Relaxed structures: Pca21 ZrO2(100) on Pcca BiGaO3(100)

2 cells of ZrO2(100) on 1 of BiGaO3(100), with [001] along [010]; the film is strained by +1.1% and −2.5% in the plane and +0.9% along its normal. The learned potential PET-MAD placed the film on the substrate, for up to three pairs of terminations. DFT then relaxed up to 6 Å on each side of the interface, with the rest of the substrate held and the rest of the film rigid, and the same atoms of each slab alone.

The interface (14 Bi, 14 Ga, 98 O and 28 Zr atoms), relaxed in r2SCAN+rVV10:
154
Lattice="5.1431 0 0 0 9.8779 0 0 0 50.4" pbc="T T F"
O 3.679 4.163 6.765
O 3.116 6.975 6.872
O 1.654 9.649 6.887
Bi 4.786 5.827 7.217
Bi 0.261 1.045 7.65
Ga 2.668 8.46 7.788
Ga 2.75 3.908 8.291
O 4.213 9.347 8.4
O 0.973 4.083 8.468
O 3.402 2.423 9.163
O 3.691 5.306 9.37
O 1.954 7.8 9.394
O 1.083 0.722 9.645
Bi 0.042 3.749 10.443
Ga 2.566 6.405 10.449
Bi 0.038 8.764 10.382
Ga 2.596 1.407 10.478
O 1.085 5.54 11.134
O 3.913 0.478 11.326
O 1.838 2.521 11.775
O 3.322 7.296 11.895
O 3.956 4.435 12.3
O 1.187 9.374 12.3
Bi 0 1.125 13.141
Ga 2.572 3.549 13.141
Bi 0 6.064 13.141
Ga 2.572 8.488 13.141
O 1.187 4.435 13.982
O 3.956 9.374 13.982
O 3.289 2.47 14.494
O 1.854 7.408 14.494
O 1.187 0.504 15.006
O 3.956 5.443 15.006
Ga 2.572 1.39 15.847
Bi 0 3.814 15.847
Ga 2.572 6.329 15.847
Bi 0 8.753 15.847
O 3.956 0.504 16.689
O 1.187 5.443 16.689
O 1.854 2.47 17.201
O 3.289 7.408 17.201
O 3.956 4.435 17.713
O 1.187 9.374 17.713
Bi 0 1.125 18.554
Ga 2.572 3.549 18.554
Bi 0 6.064 18.554
Ga 2.572 8.488 18.554
O 1.187 4.435 19.395
O 3.956 9.374 19.395
O 3.344 2.461 19.831
O 1.934 7.381 19.924
O 1.17 0.529 20.437
O 4.09 5.552 20.555
Ga 2.636 1.385 21.164
Bi 5.124 8.755 21.227
Ga 2.641 6.393 21.336
Bi 0.114 3.916 21.362
O 3.894 0.401 22.019
O 1.409 5.352 22.2
O 2.105 2.549 22.513
O 3.251 7.472 22.765
O 0.976 9.237 23.158
O 4.033 4.614 23.414
Bi 0.03 1.189 23.89
Ga 2.759 3.439 23.993
Bi 0.056 6.405 23.958
Ga 2.507 8.635 24.027
O 3.366 0.204 24.735
O 1.462 2.884 25.192
O 3.939 2.67 25.378
O 1.476 7.841 25.392
O 3.964 7.324 25.537
O 0.935 5.33 25.715
O 0.753 0.481 25.89
Zr 2.625 1.386 26.401
Zr 2.495 6.403 26.644
Zr 0.134 3.668 26.678
Zr 0.005 8.665 26.772
O 3.461 4.713 27.177
O 3.322 9.621 27.346
O 1.387 2.372 27.831
O 1.259 7.357 27.929
O 3.966 2.389 28.018
O 3.86 7.345 28.149
O 0.896 4.784 28.432
O 0.757 9.671 28.544
Zr 2.673 3.713 29.035
Zr 2.612 8.713 29.142
Zr 0.087 1.468 29.431
Zr 0.054 6.371 29.459
O 3.355 0.493 29.978
O 3.361 5.38 29.952
O 1.386 2.817 30.47
O 1.344 7.732 30.52
O 3.952 2.797 30.691
O 3.922 7.727 30.725
O 0.782 0.473 31.217
O 0.782 5.412 31.217
Zr 2.648 1.451 31.749
Zr 2.648 6.39 31.749
Zr 0.075 3.737 32.097
Zr 0.075 8.676 32.097
O 3.35 4.709 32.626
O 3.35 9.648 32.626
O 1.357 2.39 33.156
O 1.357 7.329 33.156
O 3.929 2.39 33.352
O 3.929 7.329 33.352
O 0.778 4.71 33.881
O 0.778 9.649 33.881
Zr 2.647 3.735 34.41
Zr 2.647 8.674 34.41
Zr 0.076 1.452 34.757
Zr 0.076 6.391 34.757
O 3.354 0.472 35.289
O 3.354 5.411 35.289
O 1.37 2.792 35.818
O 1.37 7.73 35.818
O 3.942 2.791 36.011
O 3.942 7.73 36.011
O 0.782 0.473 36.539
O 0.782 5.412 36.539
Zr 2.648 1.451 37.07
Zr 2.648 6.39 37.07
Zr 0.075 3.737 37.418
Zr 0.075 8.676 37.418
O 3.35 4.709 37.947
O 3.35 9.648 37.947
O 1.355 2.399 38.425
O 1.355 7.338 38.425
O 3.93 2.405 38.744
O 3.93 7.344 38.744
O 0.835 4.735 39.174
O 0.835 9.674 39.174
Zr 2.62 3.746 39.754
Zr 2.62 8.685 39.754
Zr 0.069 1.419 40.071
Zr 0.069 6.358 40.071
O 3.5 0.36 40.675
O 3.5 5.299 40.675
O 1.364 2.704 41.02
O 1.364 7.643 41.02
O 3.943 2.697 41.549
O 3.943 7.636 41.549
O 1.013 0.331 41.816
O 1.013 5.269 41.816
Zr 2.596 1.395 42.501
Zr 2.596 6.334 42.501
Zr 0.087 3.775 42.692
Zr 0.087 8.714 42.692
O 3.813 0.115 43.447
O 3.813 5.054 43.447
O 1.405 2.624 43.635
O 1.405 7.563 43.635

The strained slab of Pca21 ZrO2(100) alone (56 O and 28 Zr atoms), relaxed in r2SCAN+rVV10:
84
Lattice="5.1431 0 0 0 9.8779 0 0 0 32" pbc="T T F"
O 3.975 2.567 6.952
O 3.975 7.506 6.952
O 1.231 0.14 7.147
O 1.232 5.078 7.148
Zr 2.66 1.412 7.888
Zr 2.661 6.35 7.888
Zr 0.021 3.79 8.079
Zr 0.021 8.729 8.079
O 3.587 4.861 8.77
O 3.586 9.799 8.77
O 1.374 2.494 9.03
O 1.374 7.433 9.029
O 3.933 2.484 9.564
O 3.933 7.423 9.564
O 0.924 4.828 9.913
O 0.923 9.767 9.913
Zr 2.638 3.77 10.512
Zr 2.638 8.709 10.512
Zr 0.046 1.442 10.83
Zr 0.045 6.38 10.83
O 3.402 0.454 11.409
O 3.402 5.393 11.409
O 1.358 2.779 11.838
O 1.358 7.718 11.838
O 3.924 2.793 12.157
O 3.924 7.732 12.157
O 0.777 0.475 12.635
O 0.777 5.414 12.635
Zr 2.643 1.453 13.166
Zr 2.643 6.392 13.166
Zr 0.07 3.739 13.514
Zr 0.07 8.678 13.514
O 3.345 4.712 14.043
O 3.345 9.651 14.043
O 1.352 2.392 14.573
O 1.352 7.331 14.573
O 3.924 2.392 14.769
O 3.924 7.331 14.769
O 0.773 4.712 15.298
O 0.773 9.651 15.298
Zr 2.641 3.738 15.828
Zr 2.641 8.677 15.828
Zr 0.071 1.454 16.174
Zr 0.071 6.393 16.174
O 3.349 0.474 16.706
O 3.349 5.413 16.706
O 1.365 2.794 17.235
O 1.365 7.733 17.235
O 3.937 2.794 17.429
O 3.937 7.733 17.429
O 0.777 0.475 17.956
O 0.777 5.414 17.956
Zr 2.643 1.453 18.487
Zr 2.643 6.392 18.487
Zr 0.07 3.739 18.835
Zr 0.07 8.678 18.835
O 3.345 4.712 19.365
O 3.345 9.651 19.365
O 1.35 2.401 19.842
O 1.35 7.34 19.842
O 3.925 2.407 20.162
O 3.925 7.346 20.162
O 0.83 4.737 20.592
O 0.83 9.677 20.592
Zr 2.615 3.748 21.171
Zr 2.615 8.687 21.171
Zr 0.064 1.422 21.488
Zr 0.064 6.361 21.488
O 3.495 0.363 22.093
O 3.495 5.302 22.093
O 1.359 2.706 22.437
O 1.359 7.645 22.437
O 3.938 2.7 22.966
O 3.938 7.638 22.966
O 1.008 0.333 23.233
O 1.008 5.272 23.233
Zr 2.591 1.398 23.918
Zr 2.591 6.337 23.918
Zr 0.082 3.777 24.11
Zr 0.082 8.716 24.11
O 3.808 0.118 24.865
O 3.808 5.056 24.865
O 1.4 2.627 25.052
O 1.4 7.566 25.052
